Tetragonal Sr2ScAgF8 from first principles

This crystal was modelled from Ca2LaAgF8 (I4/mmm; itself a constructed crystal) by replacing Ca by Sr, then replacing La by Sc.

How was it computed?
r2SCAN: meta-GGA DFT (our DFT code), gave the structure
HSE06: hybrid DFT (VASP), relaxed for itself
PBEsol: plane-wave DFT (our DFT code), relaxed for itself

Computing times, on virtual CPUs of a shared AMD EPYC server
Method | k-points | One run
r2SCAN (our DFT code) | 6×6×6 | 57 s on 1 CPU
PBEsol (our DFT code) | 6×6×6 | 33 s on 1 CPU
MS0 (VASP) | 6×6×6 | not given
r2SCAN+D3(BJ)-ATM (our DFT code) | 6×6×6 | 91 s on 1 CPU
DD-RSH-CAM (VASP) | 3×3×3 | not given
HSE06 (VASP) | 3×3×3 | not given
One run is the wall time to compute the 12-atom cell from scratch, at fixed geometry with those k-points, plus any analysis of its bands, orbitals and charges, which differs between methods. One run of DD-RSH-CAM (VASP) leaves out the run for its permittivity. Semilocal runs correct the energies, forces and stresses of HSE06 (VASP) for a coarse k-mesh, and a single run's time leaves them out.

A machine-learned potential finds that this structure, once disturbed, distorts and gains at least 20 meV per atom. The HSE06 k-mesh is coarse, which can put its gap about 0.05 eV off.

Where are the atoms?
data_Sr2ScAgF8
_symmetry_space_group_name_H-M 'I4/mmm'
_symmetry_Int_Tables_number 139
_cell_length_a 5.662
_cell_length_b 5.662
_cell_length_c 10.788
_cell_angle_alpha 90
_cell_angle_beta 90
_cell_angle_gamma 90
loop_
_atom_site_label
_atom_site_fract_x
_atom_site_fract_y
_atom_site_fract_z
F1 0.2779 0.2779 0.1167
Sr1 0 0.5 0.25
Ag1 0 0 0
Sc1 0 0 0.5

What is known of its stability?
At 0 K, r2SCAN finds it unstable, with imaginary vibration at the zone centre (down to 61i cm⁻¹).

What does the calculation predict?
Property | r2SCAN | HSE06 | PBEsol
Band gap (eV) | 3.67 | 5.29 | 3.08
Formation energy (eV/atom) | −3.692 | −3.578 | −3.393
Volume per atom (Å³) | 14.41 | 14.69 | 14.22
Mean static permittivity | 9.3 | n/a | 10.6
Bulk modulus (GPa) | n/a | n/a | 83
Harmonic-mean electron mass (m_e) | 0.748 | n/a | 0.687

In r2SCAN the gap is nearly direct; the valence edge is mainly Ag d and F p; the conduction edge is mainly Ag s and Sc d. The hybrid DD-RSH-CAM in the program VASP disagrees on the band gap, giving 8.89 eV.